Relaxed surfaces of ZnMn2H2P2O9 (P21/c)

Miller indices refer to the conventional cell with roughly a = 8.2 Å, b = 10.2 Å, c = 9.4 Å, beta = 118.3°. A slab's termination, or an adsorbate's site, needn't be the most stable one. Unless it was free, the lattice is the bulk crystal's, which may come from another functional.

A (110) slab (16 H, 16 Mn, 72 O, 16 P and 8 Zn atoms), relaxed in r2SCAN+U with the first 64 atoms held:
128
Lattice="9.4258 0 0 3.8546 12.4802 0 0 0 28.4919" pbc="T T F"
O 3.433 2.454 11.407
O 3.481 10.717 11.437
P 3.676 9.197 11.536
Mn 11.12 11.918 11.654
O 6.526 12.033 11.663
O 9.026 12.406 11.758
Mn 6.924 8.458 12.028
O 8.785 3.189 12.122
Mn 5.498 2.128 12.155
O 5.855 4.23 12.337
Zn 7.733 4.894 12.391
O 10.836 6.133 12.442
O 0.459 1.002 12.522
P 5.041 5.555 12.481
O 8.989 7.86 12.583
O 7.384 1.214 12.842
O 6.124 6.607 12.778
Mn 2.552 1.261 12.948
P 8.746 1.907 13.015
H 1.426 4.156 13.03
O 3.638 8.777 13.04
O 10.425 10.313 12.952
P 9.754 6.762 13.337
H 9.588 10.531 13.43
O 1.997 3.613 13.6
H 2.834 4.136 13.648
O 4.04 5.432 13.645
H 10.996 9.954 13.654
O 8.753 5.703 13.837
Zn 3.021 7.065 13.931
O 4.339 1.862 14.009
O 6.568 9.324 13.952
O 8.941 2.316 14.483
O 10.567 7.335 14.54
Zn 4.689 9.594 14.561
O 8.382 10.956 14.655
H 1.02 0.043 14.844
H 6.139 6.705 14.838
O 3.669 11.227 14.847
O 1.858 0.566 14.892
H 7.547 6.128 15.062
P 7.381 9.897 15.155
H 2.429 0.022 15.462
P 4.534 2.272 15.477
Mn 1.302 2.918 15.544
O 6.71 6.346 15.54
O 4.072 7.882 15.451
O 5.896 2.965 15.65
O 11.011 10.052 15.713
O 8.146 8.799 15.909
O 3.396 3.177 15.97
P 12.094 11.104 16.011
O 6.299 10.526 16.05
Zn 9.402 11.765 16.101
O 11.28 12.429 16.155
Mn 7.782 2.051 16.337
O 4.496 0.99 16.37
Mn 10.211 8.201 16.464
O 8.109 4.253 16.734
O 10.609 4.626 16.828
Mn 6.015 4.741 16.838
P 4.033 7.462 16.956
O 9.847 1.725 17.084
O 4.228 5.942 17.055
H 5.271 5.134 7.962
H 6.705 5.938 8.003
O 6.571 0.852 8.118
O 5.648 6.013 8.081
O 8.127 6.039 8.188
O 8.341 2.588 8.803
Zn 4.826 1.247 8.923
O 3.611 2.71 8.902
H 11.016 10.928 8.986
H 9.484 11.086 9.231
P 7.398 1.489 9.251
O 10.286 10.591 9.521
O 7.941 12.005 9.538
P 8.45 6.439 9.592
O 9.832 7.14 9.746
Mn 5.369 7.086 9.789
O 8.214 0.368 9.998
O 1.47 1.796 9.965
P 2.663 2.765 10.097
Zn 9.388 3.438 10.144
O 6.312 2.033 10.228
O 1.935 4.157 10.159
O 7.359 7.41 10.158
O 8.471 5.211 10.563
Mn 2.151 6.186 10.555
Mn 4.627 12.474 10.688
O 11.979 8.424 10.818
O 5.036 8.805 10.917
Mn 9.857 8.929 10.909
P 7.89 11.644 11.041
O 4.292 5.914 11.162
O 8.087 10.118 11.198
O 9.045 6.541 17.291
O 3.417 10.74 17.324
P 9.245 5.015 17.452
Mn 7.265 7.717 17.567
O 2.675 7.857 17.57
O 5.162 8.232 17.67
Mn 3.083 4.196 17.803
Mn 5.512 10.483 17.927
O 8.687 11.46 17.955
O 1.923 0.026 18.332
Zn 3.882 0.773 18.339
O 6.971 2.153 18.264
O 9.77 9.238 18.338
P 1.195 1.42 18.394
O 2.396 2.384 18.51
O 5.066 3.812 18.493
O 7.29 9.535 18.744
Mn 11.804 9.552 18.772
P 8.677 10.197 18.854
O 9.192 4.656 18.954
O 6.855 6.075 18.979
P 5.885 2.692 19.241
H 7.658 5.576 19.262
H 6.126 5.737 19.514
O 9.69 1.492 19.597
Zn 8.454 2.931 19.58
O 4.943 1.59 19.687
O 8.966 10.568 20.317
O 6.708 3.332 20.375
O 11.449 10.438 20.454
H 10.013 10.6 20.498
H 11.925 11.215 20.754

A (100) slab (16 H, 16 Mn, 72 O, 16 P and 8 Zn atoms), relaxed in r2SCAN+U:
128
Lattice="9.4258 0 0 0 10.1785 0 0 0 31.0966" pbc="T T F"
O 4.409 7.65 7.272
O 9.122 7.618 7.272
O 2.707 5.765 7.654
O 7.42 9.502 7.654
Zn 0.928 6.439 8.038
Zn 5.641 8.829 8.038
P 3.484 6.948 8.254
P 8.196 8.32 8.254
O 7.081 7.353 8.751
O 2.369 7.915 8.751
O 4.299 6.461 9.505
O 9.012 8.807 9.505
O 0.285 5.384 9.592
O 4.998 9.883 9.592
H 6.552 0.593 9.846
H 8.09 0.867 9.793
H 3.377 4.223 9.793
H 1.839 4.496 9.846
O 7.331 0.855 10.388
O 2.618 4.234 10.388
Mn 6.292 6.408 10.351
Mn 1.579 8.86 10.351
P 0.166 5.886 11.042
P 4.878 9.381 11.042
O 8.219 6.534 11.332
O 1.273 6.942 11.298
O 5.986 8.326 11.298
O 3.506 8.734 11.332
Mn 3.403 6.602 11.418
Mn 8.116 8.666 11.418
O 5.186 5.408 11.868
O 0.473 9.86 11.868
O 5.086 0.387 12.01
O 0.373 4.702 12.01
Mn 6.898 1.416 12.483
Mn 2.186 3.673 12.483
O 2.031 1.534 12.555
O 6.744 3.555 12.555
O 8.954 1.874 12.683
O 4.241 3.215 12.683
P 0.675 0.867 12.829
P 5.388 4.223 12.829
O 2.723 5.974 13.377
O 7.436 9.293 13.377
Mn 3.936 1.184 13.65
Mn 8.648 3.905 13.65
H 1.868 6.41 13.61
H 6.581 8.858 13.61
H 3.261 6.094 14.18
H 7.974 9.173 14.18
O 0.645 0.34 14.298
O 5.358 4.749 14.298
O 6.009 1.351 14.448
O 1.296 3.738 14.448
O 0.647 7.478 14.373
O 5.36 7.79 14.373
O 8.278 5.72 14.74
O 3.566 9.547 14.74
Zn 6.4 6.308 15.079
Zn 1.687 8.96 15.079
O 3.159 2.271 15.333
O 7.871 2.818 15.333
P 9.082 6.888 15.394
P 4.369 8.379 15.394
P 6.774 1.799 15.7
P 2.061 3.29 15.7
O 3.272 7.36 15.761
O 7.985 7.907 15.761
Zn 0.03 1.218 16.016
Zn 4.743 3.871 16.016
O 7.577 0.631 16.354
O 2.865 4.458 16.354
O 0.421 6.44 16.646
O 5.134 8.827 16.646
O 5.783 2.389 16.721
O 1.07 2.701 16.721
O 5.785 5.43 16.797
O 1.072 9.838 16.797
H 3.169 1.005 16.914
H 7.882 4.085 16.914
Mn 2.495 6.273 17.444
Mn 7.208 8.994 17.444
H 4.562 1.32 17.484
H 9.275 3.769 17.484
O 3.707 0.885 17.717
O 8.42 4.204 17.717
P 5.755 5.956 18.266
P 1.042 9.312 18.266
O 6.902 6.964 18.411
O 2.189 8.304 18.411
O 4.399 6.624 18.539
O 9.112 8.644 18.539
Mn 8.958 6.506 18.611
Mn 4.245 8.762 18.611
O 1.345 5.476 19.084
O 6.057 9.792 19.084
O 1.244 0.318 19.226
O 5.957 4.771 19.226
Mn 3.027 1.512 19.676
Mn 7.74 3.577 19.676
O 7.637 1.445 19.762
O 5.157 1.853 19.796
O 0.444 3.236 19.796
O 2.924 3.644 19.762
P 6.265 0.797 20.053
P 1.552 4.292 20.053
Mn 0.138 1.319 20.743
Mn 4.851 3.771 20.743
O 8.524 5.943 20.706
O 3.812 9.325 20.706
H 9.304 5.681 21.248
H 4.591 9.587 21.248
H 7.766 5.956 21.301
H 3.053 9.311 21.301
O 6.144 0.295 21.502
O 1.432 4.794 21.502
O 2.131 1.373 21.589
O 6.843 3.717 21.589
O 8.775 2.263 22.343
O 4.062 2.826 22.343
P 2.947 1.859 22.84
P 7.659 3.231 22.84
Zn 5.502 1.35 23.057
Zn 0.789 3.74 23.057
O 3.723 0.676 23.441
O 8.436 4.413 23.441
O 6.734 2.528 23.823
O 2.022 2.561 23.823

A (021) slab (24 H, 24 Mn, 108 O, 24 P and 12 Zn atoms), relaxed in r2SCAN+U:
192
Lattice="8.186 0 0 -0.6908 19.4983 0 0 0 27.1933" pbc="T T F"
O 6.895 11.207 7.057
H 6.489 12.082 7.127
H 6.182 10.518 7.372
O 1.226 2.519 7.713
O 2.834 4.525 7.746
O 4.771 7.072 7.732
Mn 2.605 0.671 7.769
H 0.254 5.376 7.826
O 6.737 14.169 7.796
O 7.174 7.929 7.934
O 0.426 18.772 7.893
Mn 2.838 6.641 7.97
O 5.235 9.551 7.955
H -0.066 6.918 8.122
O 2.294 11.821 8.078
O 0.666 6.149 8.229
Mn 0.396 11.156 8.197
O 4.55 17.011 8.199
P 5.725 8.113 8.304
Mn 5.017 15.08 8.254
P 2.319 3.352 8.512
O 1.859 8.495 8.51
Zn 7.639 2.492 8.562
O 6.49 4.025 8.642
O 7.227 0.59 8.74
O 3.404 14.012 8.704
O 3.414 2.253 8.755
Zn 0.658 16.941 8.818
O 3.262 19.055 8.971
P 3.137 12.506 9.131
O 0.515 15.048 9.096
P -0.415 19.295 9.147
P 7.424 14.139 9.165
P 3.736 17.628 9.325
O 4.473 11.856 9.429
O 2.438 16.776 9.542
O -0.351 12.742 9.58
Zn 4.549 9.955 9.828
O 7.422 17.939 9.797
O 1.699 3.729 9.88
O 5.551 8.149 9.902
P 1.477 8.889 9.915
O 1.22 0.664 9.988
O 0.572 10.151 9.984
H 5.907 0.572 10.208
P 6.466 4.242 10.168
O 3.291 6.181 10.19
Zn 2.251 14.81 10.158
O 6.429 14.789 10.191
H 3.929 5.422 10.294
Mn 3.332 1.026 10.52
Mn 1.133 5.72 10.505
H 3.793 6.948 10.523
O 2.345 12.726 10.46
O 7.204 5.52 10.587
O 2.812 9.261 10.643
O 4.519 17.617 10.647
O 7.213 2.973 10.717
O 0.768 7.784 10.728
O 5.058 4.273 10.805
O 5.425 0.983 10.95
H 5.967 1.789 11.133
Mn 6.873 7.556 11.38
Mn 0.659 11.842 11.389
Mn 6.515 16.894 11.371
H 1.605 17.753 11.643
Mn 0.896 2.68 11.677
H 4.012 12.499 11.948
O 2.046 18.573 11.947
O 4.802 10.29 11.99
O 0.311 16.406 12.014
O 2.495 15.151 12.065
Mn 6.424 13.795 12.204
O 2.862 2.009 12.271
O 6.872 11.694 12.252
O 5.107 6.759 12.42
O 0.334 13.913 12.373
O 1.043 4.659 12.455
O 4.367 13.216 12.498
H 3.684 13.932 12.467
O 6.283 18.694 12.528
Zn 3.046 9.516 12.55
Mn 4.155 18.532 12.581
P 1.074 15.234 12.656
H 1.465 18.857 12.695
Zn 5.211 4.641 12.76
P 6.065 10.529 12.849
O 6.926 9.255 12.885
O 5.653 15.687 12.913
O 8.014 1.499 13.038
O 1.892 11.055 13.011
O 7.88 6.62 13.3
O 2.888 7.739 13.289
O 4.908 2.781 13.53
P 7.729 0.066 13.551
P 3.62 1.908 13.623
P 0.127 5.18 13.57
P 4.204 7.023 13.642
O 7.025 4.307 13.663
O 4.052 0.468 13.893
O 0.168 18.848 13.905
O 3.919 5.59 14.155
O 1.165 15.532 14.182
O 5.59 10.9 14.281
P 5.177 16.059 14.344
O 4.317 17.332 14.309
Zn 6.722 2.448 14.433
H 1.592 7.73 14.499
P 1.983 11.353 14.538
Mn 7.088 8.056 14.612
Zn 0.011 17.071 14.643
O 2.703 2.43 14.738
O 4.96 7.892 14.665
H 7.559 12.655 14.727
O 6.876 13.371 14.695
O 6.825 0.331 14.772
O 2.723 12.674 14.82
O 0.885 5.08 14.921
O 4.371 14.894 14.941
Mn 4.819 12.792 14.99
O 0.561 11.436 15.128
O 1.01 8.014 15.246
O 2.746 10.181 15.179
H 7.232 14.088 15.246
O 6.441 16.298 15.204
Mn 2.851 4.408 15.516
H 1.451 8.834 15.55
Mn 4.727 9.693 15.822
Mn 2.397 14.745 15.805
Mn 4.37 19.031 15.814
H 5.967 5.299 16.059
O 6.508 6.106 16.243
O 6.874 2.816 16.388
O 4.72 4.115 16.476
O 6.723 8.97 16.546
O 2.289 18.802 16.464
O 4.728 1.569 16.605
O 0.246 17.323 16.55
H 8.136 0.139 16.676
Mn 2.613 1.368 16.687
Mn 0.416 6.063 16.673
O 0.711 13.861 16.733
H 8.004 1.667 16.9
O 0.455 0.907 17.004
P 5.466 2.847 17.025
H 6.026 6.516 16.985
Zn 0.805 11.777 17.036
O 4.813 11.797 17.002
O 2.528 6.424 17.204
O 2.487 16.436 17.21
O 2.047 3.359 17.313
P 1.58 17.697 17.279
O 5.695 18.441 17.29
O 3.82 8.648 17.395
Zn 6.694 16.632 17.365
O 3.408 13.844 17.614
O 0.618 9.811 17.651
O 6.769 14.73 17.764
P 7.506 8.958 17.868
P 3.472 7.292 18.045
P 3.819 12.447 18.028
O 2.541 11.539 18.097
P -0.08 14.081 18.063
O -0.206 7.532 18.222
O 0.333 4.835 18.438
Zn 2.399 9.646 18.374
O 4.706 6.499 18.452
O -0.347 12.575 18.489
O 5.443 3.062 18.55
Zn 4.294 4.597 18.631
P 1.427 3.737 18.68
O 1.198 18.092 18.683
Mn 6.226 11.506 18.939
P 5.519 18.475 18.888
O 3.082 0.94 18.963
O 6.693 9.576 18.994
Mn 2.661 15.43 18.997
H 3.814 0.171 19.07
O 0.763 14.766 19.115
Mn 0.911 0.448 19.224
O 6.007 17.035 19.236
O 2.63 7.814 19.299
O 4.069 18.659 19.257
H 3.495 1.714 19.365
O 0.913 2.564 19.447
Mn 1.142 6.417 19.425
O 4.506 12.417 19.398
O 7.163 0.016 19.463
O 2.521 4.569 19.479
H 5.061 16.069 19.82
H 4.754 14.505 20.067
O 4.348 15.38 20.137
